Relaxed structures from a DFT study of the reaction SiH3Cl* → SiH2Cl* + H* on Si-terminated C54-TiSi2(111) precovered with 10.3 Cl per nm²

They can include metastable forms and reference structures, such as a clean host or a free molecule. Learned potentials proposed many of the starting structures, and made any amorphous part.

A slab (Cl14Si48Ti24), relaxed in rev-vdW-DF2 with the first 30 atoms held:
86
Lattice="11.8869 0 0 -3.2621 11.4608 0 0 0 25" pbc="T T F"
Si 0.07 2.651 6
Si 6.014 2.651 6
Si 2.945 6.471 6
Si 8.889 6.471 6
Si -0.123 10.292 6
Si 5.82 10.292 6
Si 3.042 1.896 6.934
Si 8.986 1.896 6.934
Si -0.026 5.716 6.934
Si 5.917 5.716 6.934
Si 2.849 9.536 6.934
Si 8.792 9.536 6.934
Ti 5.072 0.384 7.256
Ti 11.016 0.384 7.256
Ti 2.004 4.204 7.256
Ti 7.947 4.204 7.256
Ti -1.065 8.024 7.256
Ti 4.879 8.024 7.256
Ti -0.968 3.448 8.19
Ti 4.975 3.448 8.19
Ti 1.907 7.269 8.19
Ti 7.85 7.269 8.19
Ti -1.162 11.089 8.19
Ti 4.782 11.089 8.19
Si 1.062 1.936 8.512
Si 7.005 1.936 8.512
Si 3.937 5.757 8.512
Si 9.88 5.757 8.512
Si 0.868 9.577 8.512
Si 6.812 9.577 8.512
Si 9.956 1.203 9.409
Si 0.949 5.027 9.4
Si 6.881 5.004 9.448
Si -2.136 8.861 9.431
Si 3.969 1.205 9.459
Si 3.781 8.835 9.457
Si -0.199 7.272 9.64
Si 2.909 3.478 9.671
Si 8.889 3.457 9.714
Si 5.787 7.257 9.677
Si 2.696 11.138 9.686
Si 8.631 11.102 9.696
Si -0.029 2.663 10.56
Si -0.242 10.292 10.575
Si 2.858 6.482 10.664
Si 8.837 6.526 10.655
Si 5.746 10.338 10.71
Si 6.033 2.732 10.782
Ti -1.06 4.966 10.967
Ti 7.701 8.748 10.953
Ti 8.075 1.225 11.075
Ti 4.863 5.024 11.107
Ti 2.004 1.156 11.209
Ti 1.832 8.85 11.26
Ti 4.722 8.011 11.837
Ti 4.869 0.382 11.91
Ti 1.798 4.195 11.863
Si 0.739 6.502 11.89
Ti -1.232 8.01 11.917
Ti 10.9 0.379 11.964
Si 3.932 2.805 11.953
Ti 7.962 4.165 11.989
Si 6.824 6.39 11.973
Si -2.333 10.23 12.105
Si 3.715 10.525 12.062
Si 10.089 2.777 12.233
Si 0.448 2.391 13.13
Si 6.655 1.683 13.173
Si 0.284 9.608 13.249
Si 9.701 5.541 13.307
Cl 6.709 8.164 13.34
Cl 2.981 8.008 13.415
Cl 3.027 0.355 13.552
Si 8.877 0.772 13.627
Si 4.301 4.926 13.78
Cl 2.05 5.169 14.118
Cl 9.657 7.582 14.119
Cl 8.459 10.728 14.063
Cl 7.146 3.632 14.217
Cl 4.64 10.382 14.382
Cl 4.151 3.101 14.927
Cl -1.326 4.794 15.067
Cl 0.799 2.177 15.19
Cl 0.652 9.321 15.289
Cl 4.989 6.157 15.351
Cl 9.336 1.537 15.506
